Crystal record: CrFe3S4 (P-43m)

CrFe3S4 was modelled from CrCu3Te4 (P-43m; itself a constructed crystal) by replacing Cu by Fe, then replacing Te by S.

Method
We optimised the atoms and lattice with plane-wave PBEsol in GPAW, keeping the symmetry. For comparison we relaxed it with the machine-learned potential MACE-MPA-0.

Computing times, on virtual CPUs of a shared Intel Xeon server
Method | k-points | One run
PBEsol (GPAW) | 7×7×7 | 1.8 min on 4 CPUs
r2SCAN+SOC (VASP) | 7×7×7 | not given
r2SCAN (VASP) | 7×7×7 | not given
OFR2 (VASP) | 7×7×7 | not given
MACE-MPA-0 | n/a | under 1 s on 1 CPU
PBEsol+DMFT (w2dynamics) | 10×10×10 | not given
One run is the wall time to compute the 8-atom cell from scratch, at fixed geometry with those k-points, plus any analysis of its bands, orbitals and charges, which differs between methods. DMFT's k-points and times are for primitive cells, which can have fewer atoms, and one run covers its bands and all the iterations of its loop.

The formation energy's elemental references include the S8 molecule. The density of states is a broadened average over interpolated bands, and can be 20% or more from the value at the Fermi level itself. Bulk CrFe3S4 was computed with parallel spins. At its relaxed geometry under PBEsol, one antiparallel start ends within 15 meV per magnetic atom, so the true order is left open.

Structure
The crystal is cubic (P-43m). Its primitive cell in POSCAR format:
CrFe3S4
1.0
-5.0542 0 0
0 -5.0542 0
0 0 5.0542
Cr Fe S
1 3 4
Direct
0.5 0.5 0.5
0 0.5 0.5
0.5 0 0.5
0.5 0.5 0
0.2539 0.2539 0.2539
0.2539 0.7461 0.7461
0.7461 0.7461 0.2539
0.7461 0.2539 0.7461

Properties
Property | Method and value
Formation energy (eV/atom) | MACE-MPA-0 gives −0.412
Spin moment per atom (μB) | PBEsol gives 0.19
Volume per atom (Å³) | PBEsol gives 16.14, MACE-MPA-0 gives 17.20
Bulk modulus (GPa) | MACE-MPA-0 gives 43
Density of states at E_F (states/eV per atom) | PBEsol gives 0.80

It has no band gap in PBEsol, and the states at the Fermi level are mainly Fe d. The hybrid HSE06 in the program VASP has no result, as it failed a test of convergence. Dynamical mean-field theory (PBEsol+DMFT in w2dynamics; U = 4.5 eV and J = 0.7 eV on Cr d; U = 6.6 eV and J = 0.82 eV on Fe d; a static U of 3 eV on S p) describes the paramagnet at 600 K. Such results depend on U and J, and some true Mott insulators stay metals. The paramagnet is a metal whose quasiparticles are damped, so its mass enhancement is rough. It has a mass enhancement of 2.2 and unscreened d moments of up to 1.0 μB.

Stability
At 0 K, MACE-MPA-0 finds a vibration that is very soft or unstable.